Relaxed structures from a DFT study of gaseous SiH3SiH; name: silylsilylene

They can include metastable forms and fragments. An ion may have rearranged or come apart. Learned potentials proposed many of the starting structures.

The neutral form of SiH(SiH3) (4 H and 2 Si atoms, singlet), relaxed in ωB97X-D3(BJ):
6
pbc="F F F"
Si -0.58 1.054 -1.428
H 0.785 0.635 -1.951
Si -0.133 -0.185 0.538
H -0.094 -1.615 0.115
H 1.187 0.163 1.128
H -1.165 -0.053 1.599

The cation of SiH(SiH3) (4 H and 2 Si atoms, charge +1, doublet), relaxed in ωB97X-D3(BJ):
6
pbc="F F F"
Si -0.429 0.953 -1.265
H 0.592 0.919 -2.349
Si -0.09 -0.33 0.723
H -0.09 -1.683 0.126
H 1.235 0.163 1.15
H -1.217 -0.022 1.614

The anion of SiH(SiH3) (4 H and 2 Si atoms, charge -1, doublet), relaxed in ωB97X-D3(BJ):
6
pbc="F F F"
Si -0.475 1.168 -1.439
H 0.822 0.601 -2.048
Si -0.145 -0.163 0.459
H -0.105 -1.66 0.256
H 1.117 0.071 1.258
H -1.214 -0.018 1.514
